Relaxed structures from a DFT study of these cases:
- bulk polar (Pca21) ZrO2; stress-free
- bulk NiAs-type MoN; stress-free
- a shorted capacitor of polar (Pca21) ZrO2 (111) between Mo-ended MoN(0001) electrodes; 6 cation planes thick, NiAs-type MoN strained to fit the film, abrupt single-domain model

They can include metastable forms, forms that only their symmetry keeps from distorting, and reference structures, such as a clean host or a free molecule. Many lattices were held, and may come from another functional. Learned potentials proposed many of the starting structures, and made any amorphous part.

A periodic stack of film and electrode (35 Mo, 28 N, 48 O and 24 Zr atoms), relaxed in r2SCAN+rVV10 with its third lattice vector free:
135
Lattice="-3.5037 6.2559 0 -7.3049 0 0 -2.2451 1.4245 32.044" pbc="T T T"
Zr -9.009 3.181 0.177
O -3.657 1.96 0.578
O -9.06 5.592 0.924
O -6.916 2.728 0.981
O -0.676 0.371 1.764
O -4.646 3.785 1.975
O -6.842 6.244 2.133
O -9.179 3.246 2.271
Zr -3.587 2.049 2.803
O -5.512 1.166 2.939
Zr -7.328 2.078 2.928
Zr -8.715 5.314 3.003
Zr -5.197 5.355 3.128
O -7.017 4.104 3.535
O -1.768 1.245 3.878
O -3.216 5.103 3.941
O -4.125 2.564 4.708
O -8.125 5.85 5.011
O -6.89 2.135 5.153
O -5.38 5.353 5.27
O -9.033 3.297 5.815
Zr -7.063 4.161 5.792
Zr -3.524 4.243 5.893
Zr -1.424 1.168 5.972
Zr -5.194 1.245 6.06
O -10.512 6.253 6.514
O -5.236 3.36 6.84
O -3.23 0.985 6.902
O -7.612 4.659 7.696
O -8.149 1.726 7.985
O -3.074 4.269 8.107
O -5.382 1.222 8.208
O -5.226 5.431 8.75
Zr -10.562 6.299 8.757
Zr -7.025 6.374 8.848
Zr -4.929 3.302 8.934
Zr -8.697 3.374 9.034
O -3.225 2.127 9.484
O -8.739 5.502 9.807
O -6.726 3.091 9.873
O -7.625 0.53 10.673
O -4.342 3.874 10.934
O -6.563 6.387 11.058
O -8.88 3.35 11.167
O -5.23 1.303 11.748
Zr -3.264 2.169 11.717
Zr -7.051 2.239 11.818
Zr -8.412 5.431 11.889
Zr -4.883 5.496 12.014
O -6.716 4.238 12.462
O -1.487 1.408 12.805
O -10.188 5.215 12.83
O -3.868 2.726 13.602
O -7.712 6.035 13.876
O -6.636 2.249 14.029
O -5.049 5.487 14.157
Zr -6.755 4.33 14.723
Zr -3.291 4.316 14.81
Zr -8.312 1.257 14.907
Zr -4.932 1.324 14.902
O -8.662 3.584 15.054
O -10.133 6.275 15.293
O -5.091 3.472 15.894
O -2.99 1.646 15.957
Mo -8.269 4.082 17.423
Mo -10.26 5.968 17.417
Mo -8.875 1.408 17.637
Mo -6.144 2.378 17.556
Mo -3.542 3.194 17.596
Mo -5.597 4.942 17.551
Mo -7.546 6.792 17.551
N -8.722 5.604 18.831
N -7.222 1.151 18.89
N -6.701 3.847 18.933
N -3.99 4.753 18.898
N -4.606 2.022 18.999
N -9.29 2.965 18.973
N -6.065 6.451 18.998
Mo -6.2 2.309 20.44
Mo -8.212 4.146 20.408
Mo -10.265 5.877 20.421
Mo -7.682 6.731 20.447
Mo -8.763 1.407 20.455
Mo -3.519 3.272 20.46
Mo -5.581 4.998 20.465
N -3.052 1.703 21.833
N -7.744 2.616 21.865
N -5.103 3.479 21.888
N -9.772 4.403 21.913
N -7.15 5.274 21.905
N -4.514 6.173 21.895
N -9.209 7.082 21.879
Mo -8.231 4.063 23.344
Mo -7.615 6.821 23.346
Mo -8.793 1.453 23.352
Mo -6.19 2.329 23.355
Mo -3.552 3.183 23.354
Mo -5.601 4.981 23.356
Mo -10.261 5.924 23.353
N -4.607 2.032 24.807
N -4.029 4.714 24.807
N -8.706 5.628 24.781
N -6.088 6.493 24.794
N -7.259 1.156 24.853
N -9.301 2.931 24.863
N -6.656 3.818 24.857
Mo -8.862 1.372 26.241
Mo -8.219 4.182 26.235
Mo -6.123 2.302 26.255
Mo -3.567 3.227 26.278
Mo -5.575 5.008 26.28
Mo -10.27 5.891 26.256
Mo -7.655 6.787 26.277
N -7.731 2.61 27.615
N -3.113 1.692 27.806
N -5.105 3.535 27.845
N -9.808 4.363 27.788
N -7.137 5.32 27.823
N -11.801 6.149 27.792
N -9.182 7.05 27.82
Mo -8.75 1.486 29.044
Mo -6.254 2.363 29.136
Mo -8.198 4.041 29.095
Mo -3.571 3.176 29.229
Mo -10.232 5.855 29.185
Mo -5.586 5.086 29.26
Mo -7.661 6.789 29.278
O -7.827 2.559 30.804
O -10.074 5.827 31.198
O -3.403 2.954 31.297
O -5.578 5.566 31.393
O -7.712 6.731 31.563
Zr -5.767 7.612 31.921
Zr -9.532 7.664 31.943
Zr -7.469 4.62 31.975
